Relaxed structures from a DFT study of interstitial C in Si3N4 (P63/m)

They can include metastable forms, forms that only their symmetry keeps from distorting, and reference structures, such as a clean host or a free molecule. Many lattices were held, and may come from another functional. Learned potentials proposed many of the starting structures, and made any amorphous part.

A supercell with the defect (1 C, 48 N and 36 Si atoms, charge -1, net moment 1 μB), relaxed in r2SCAN:
85
Lattice="3.8027 -6.5865 -5.8122 3.8027 6.5865 -5.8122 7.6055 0 5.8122" pbc="T T T"
N 6.231 -2.045 -9.432
N 9.999 -0.195 -9.442
N 6.487 2.315 -9.338
Si 5.41 -1.52 -7.999
Si 10.031 -1.151 -7.997
N 5.219 0.202 -7.954
Si 7.379 2.712 -7.961
Si 7.811 -2.669 -6.541
N 6.227 -1.981 -6.541
N 10.017 -0.199 -6.536
Si 5.197 1.127 -6.501
Si 9.789 1.527 -6.543
N 6.584 2.176 -6.506
N 5.265 -4.532 -5.086
Si 3.528 -4.248 -5.087
N 3.776 -2.316 -5.086
N 8.619 -2.164 -5.087
N 11.412 -2.197 -5.101
Si 5.332 -1.611 -5.084
Si 13.028 -1.564 -5.087
Si 10.031 -1.161 -5.089
N 5.208 0.153 -5.068
C 13.151 0.27 -5.087
N 14.618 0.459 -5.09
N 8.962 1.969 -5.081
Si 7.381 2.689 -5.069
N 4.846 4.357 -5.084
N 7.595 4.404 -5.068
Si 6.2 5.442 -5.084
Si 6.024 -5.048 -3.636
N 7.625 -4.383 -3.627
Si 7.809 -2.663 -3.632
N 6.218 -1.987 -3.624
N 2.403 -0.228 -3.64
N 10.024 -0.201 -3.644
Si 5.188 1.125 -3.636
Si 9.798 1.519 -3.631
N 3.81 2.168 -3.633
N 6.582 2.166 -3.624
N 11.365 2.215 -3.606
Si 4.024 3.887 -3.632
N 10.021 4.623 -3.635
Si 12.769 1.216 -3.548
N 5.154 -4.617 -2.184
Si 11.202 -3.878 -2.211
N 11.424 -2.172 -2.227
N 8.609 -2.137 -2.187
Si 5.396 -1.519 -2.175
Si 10.038 -1.152 -2.18
Si 2.415 -1.148 -2.173
N 5.229 0.203 -2.177
N 8.965 1.938 -2.172
Si 7.394 2.669 -2.179
N 4.826 4.414 -2.179
N 7.603 4.386 -2.18
Si 9.196 5.064 -2.177
N 3.806 -2.169 -2.129
Si 8.964 -5.369 -0.81
N 7.56 -4.369 -0.753
N 10.295 -4.275 -0.842
Si 7.81 -2.657 -0.727
N 6.222 -1.964 -0.721
N 2.393 -0.195 -0.722
N 10.016 -0.23 -0.716
Si 5.19 1.158 -0.738
Si 2.221 1.534 -0.723
Si 9.827 1.493 -0.723
N 3.819 2.2 -0.744
N 6.59 2.176 -0.731
N 11.42 2.17 -0.72
Si 11.624 3.891 -0.725
N 10.02 4.536 -0.746
N 8.594 -2.16 0.728
Si 5.385 -1.513 0.727
Si 10.063 -1.229 0.729
N 5.214 0.211 0.709
N 8.985 1.953 0.722
Si 7.408 2.671 0.71
N 6.598 2.182 2.148
Si 7.807 -2.659 2.183
Si 5.198 1.161 2.154
Si 9.818 1.496 2.179
N 8.609 -2.155 3.641
N 5.2 0.202 3.591
N 8.974 1.959 3.629

A supercell with the defect (1 C, 48 N and 36 Si atoms, charge -1, net moment 1 μB), relaxed in HSE06:
85
Lattice="3.8027 -6.5865 -5.8122 3.8027 6.5865 -5.8122 7.6055 0 5.8122" pbc="T T T"
N 6.233 -2.045 -9.433
N 10 -0.195 -9.442
N 6.484 2.319 -9.337
Si 5.41 -1.521 -8
Si 10.033 -1.151 -7.997
N 5.217 0.201 -7.953
Si 7.378 2.714 -7.961
Si 7.812 -2.67 -6.541
N 6.227 -1.982 -6.542
N 10.016 -0.199 -6.537
Si 5.195 1.125 -6.5
Si 9.788 1.529 -6.543
N 6.584 2.174 -6.507
N 5.263 -4.533 -5.086
Si 3.525 -4.248 -5.086
N 3.774 -2.32 -5.087
N 8.62 -2.166 -5.087
N 11.413 -2.195 -5.103
Si 5.331 -1.615 -5.085
Si 13.03 -1.565 -5.088
Si 10.031 -1.161 -5.09
N 5.205 0.151 -5.067
C 13.159 0.273 -5.085
N 14.611 0.466 -5.084
N 8.962 1.971 -5.081
Si 7.38 2.69 -5.069
N 4.846 4.358 -5.083
N 7.595 4.404 -5.068
Si 6.201 5.443 -5.084
Si 6.023 -5.047 -3.635
N 7.625 -4.383 -3.627
Si 7.81 -2.664 -3.631
N 6.219 -1.988 -3.625
N 2.403 -0.228 -3.641
N 10.023 -0.2 -3.646
Si 5.187 1.124 -3.635
Si 9.797 1.521 -3.631
N 3.811 2.167 -3.632
N 6.581 2.166 -3.625
N 11.364 2.215 -3.604
Si 4.026 3.886 -3.631
N 10.022 4.623 -3.636
Si 12.768 1.218 -3.545
N 5.154 -4.615 -2.184
Si 11.202 -3.877 -2.212
N 11.424 -2.172 -2.231
N 8.61 -2.139 -2.187
Si 5.396 -1.52 -2.175
Si 10.039 -1.152 -2.182
Si 2.417 -1.148 -2.173
N 5.229 0.202 -2.176
N 8.966 1.939 -2.171
Si 7.393 2.669 -2.179
N 4.827 4.413 -2.178
N 7.603 4.386 -2.181
Si 9.197 5.063 -2.178
N 3.807 -2.168 -2.127
Si 8.964 -5.368 -0.811
N 7.56 -4.37 -0.753
N 10.296 -4.277 -0.843
Si 7.812 -2.658 -0.727
N 6.224 -1.964 -0.722
N 2.394 -0.194 -0.724
N 10.015 -0.23 -0.717
Si 5.189 1.157 -0.737
Si 2.22 1.535 -0.723
Si 9.827 1.494 -0.722
N 3.819 2.199 -0.744
N 6.59 2.176 -0.732
N 11.42 2.169 -0.718
Si 11.626 3.89 -0.724
N 10.023 4.538 -0.748
N 8.594 -2.161 0.729
Si 5.385 -1.514 0.726
Si 10.063 -1.23 0.728
N 5.215 0.211 0.71
N 8.985 1.955 0.723
Si 7.407 2.673 0.71
N 6.597 2.182 2.148
Si 7.809 -2.661 2.184
Si 5.197 1.16 2.155
Si 9.818 1.498 2.179
N 8.61 -2.157 3.642
N 5.199 0.202 3.592
N 8.975 1.96 3.629

A supercell with the defect (1 C, 48 N and 36 Si atoms, charge -1, net moment 1 μB), relaxed in PBEsol:
85
Lattice="3.8027 -6.5865 -5.8122 3.8027 6.5865 -5.8122 7.6055 0 5.8122" pbc="T T T"
N 6.241 -2.061 -9.433
N 10.003 -0.18 -9.441
N 6.463 2.328 -9.34
Si 5.418 -1.534 -8.001
Si 10.042 -1.138 -7.997
N 5.218 0.188 -7.957
Si 7.361 2.715 -7.96
Si 7.827 -2.672 -6.542
N 6.236 -1.992 -6.542
N 10.024 -0.186 -6.536
Si 5.186 1.111 -6.501
Si 9.779 1.542 -6.543
N 6.569 2.171 -6.506
N 5.26 -4.506 -5.086
Si 3.514 -4.239 -5.087
N 3.772 -2.331 -5.087
N 8.632 -2.161 -5.087
N 11.413 -2.193 -5.102
Si 5.336 -1.636 -5.084
Si 13.037 -1.578 -5.087
Si 10.039 -1.149 -5.089
N 5.2 0.131 -5.069
C 13.177 0.259 -5.087
N 14.621 0.47 -5.09
N 8.949 1.979 -5.082
Si 7.362 2.693 -5.068
N 4.861 4.357 -5.084
N 7.593 4.405 -5.066
Si 6.207 5.456 -5.083
N 10.387 -4.406 -3.664
Si 6.017 -5.032 -3.636
N 7.625 -4.384 -3.624
Si 7.824 -2.665 -3.631
N 6.226 -2 -3.624
N 2.411 -0.216 -3.642
N 10.033 -0.187 -3.645
Si 5.177 1.108 -3.638
Si 12.759 1.204 -3.551
Si 9.789 1.534 -3.632
N 3.811 2.166 -3.634
N 6.566 2.162 -3.624
N 11.363 2.215 -3.607
Si 4.042 3.882 -3.631
N 10.029 4.61 -3.634
N 5.141 -4.608 -2.186
Si 11.187 -3.876 -2.213
N 11.425 -2.172 -2.231
N 8.62 -2.128 -2.188
Si 5.402 -1.535 -2.174
Si 2.424 -1.134 -2.173
Si 10.049 -1.139 -2.18
N 5.227 0.188 -2.176
N 8.954 1.944 -2.171
Si 7.377 2.669 -2.179
N 4.839 4.418 -2.179
N 7.602 4.384 -2.18
Si 9.202 5.048 -2.176
N 3.805 -2.168 -2.125
Si 8.954 -5.382 -0.808
N 7.558 -4.37 -0.752
N 10.271 -4.263 -0.841
Si 7.829 -2.66 -0.728
N 6.231 -1.978 -0.72
N 2.398 -0.18 -0.722
N 10.025 -0.217 -0.714
Si 5.18 1.144 -0.737
Si 2.213 1.549 -0.723
Si 9.821 1.508 -0.723
N 3.818 2.2 -0.746
N 6.575 2.175 -0.73
N 11.421 2.168 -0.721
Si 11.64 3.887 -0.725
N 10.028 4.519 -0.746
N 8.603 -2.15 0.728
Si 5.391 -1.53 0.727
Si 10.074 -1.219 0.729
N 5.211 0.197 0.71
N 8.975 1.963 0.722
Si 7.393 2.676 0.71
Si 7.825 -2.662 2.183
Si 5.188 1.147 2.156
Si 9.812 1.511 2.179
N 8.619 -2.148 3.642
N 5.197 0.187 3.593
N 8.963 1.966 3.629

A supercell with the defect (1 C, 48 N and 36 Si atoms, charge -1, net moment 1 μB), relaxed in RPBE:
85
Lattice="3.8027 -6.5865 -5.8122 3.8027 6.5865 -5.8122 7.6055 0 5.8122" pbc="T T T"
N 6.238 -2.06 -9.433
N 10 -0.182 -9.442
N 6.465 2.329 -9.341
Si 5.417 -1.532 -8.001
Si 10.039 -1.139 -7.997
N 5.224 0.19 -7.959
Si 7.364 2.714 -7.961
Si 7.824 -2.669 -6.542
N 6.237 -1.986 -6.542
N 10.02 -0.188 -6.537
Si 5.19 1.112 -6.502
Si 9.779 1.539 -6.544
N 6.574 2.168 -6.507
N 5.264 -4.505 -5.086
Si 3.517 -4.243 -5.087
N 3.772 -2.328 -5.087
N 8.627 -2.157 -5.087
N 11.412 -2.193 -5.102
Si 5.336 -1.631 -5.085
Si 13.034 -1.575 -5.087
Si 10.036 -1.149 -5.09
N 5.205 0.135 -5.07
C 13.167 0.258 -5.087
N 14.633 0.454 -5.091
N 8.948 1.973 -5.082
Si 7.365 2.691 -5.069
N 4.859 4.357 -5.084
N 7.594 4.405 -5.066
Si 6.206 5.454 -5.083
Si 6.019 -5.034 -3.636
N 7.627 -4.383 -3.623
Si 7.822 -2.662 -3.631
N 6.227 -1.994 -3.624
N 2.407 -0.218 -3.641
N 10.03 -0.189 -3.645
Si 5.18 1.11 -3.638
Si 12.762 1.204 -3.554
Si 9.789 1.531 -3.633
N 3.81 2.165 -3.633
N 6.569 2.16 -3.625
N 11.363 2.215 -3.609
Si 4.038 3.883 -3.632
N 10.029 4.614 -3.634
N 5.14 -4.613 -2.187
Si 11.189 -3.876 -2.211
N 11.425 -2.172 -2.23
N 8.615 -2.124 -2.187
Si 5.402 -1.532 -2.174
Si 2.422 -1.136 -2.172
Si 10.046 -1.14 -2.18
N 5.232 0.191 -2.176
N 8.953 1.938 -2.171
Si 7.379 2.668 -2.179
N 4.834 4.421 -2.18
N 7.602 4.385 -2.181
Si 9.202 5.05 -2.176
N 3.805 -2.168 -2.125
Si 8.956 -5.381 -0.806
N 10.272 -4.261 -0.839
N 7.558 -4.371 -0.75
Si 7.826 -2.658 -0.728
N 6.231 -1.974 -0.72
N 2.395 -0.182 -0.721
N 10.022 -0.219 -0.714
Si 5.183 1.146 -0.737
Si 2.216 1.547 -0.723
Si 9.821 1.505 -0.723
N 3.82 2.2 -0.746
N 6.579 2.173 -0.73
N 11.421 2.167 -0.722
Si 11.637 3.888 -0.725
N 10.025 4.52 -0.746
N 8.599 -2.145 0.728
Si 5.392 -1.527 0.727
Si 10.072 -1.219 0.729
N 5.216 0.199 0.71
N 8.975 1.957 0.723
Si 7.395 2.674 0.71
N 6.589 2.177 2.149
Si 7.823 -2.66 2.183
Si 5.192 1.149 2.157
Si 9.81 1.508 2.18
N 8.614 -2.144 3.643
N 5.203 0.189 3.595
N 8.961 1.96 3.631
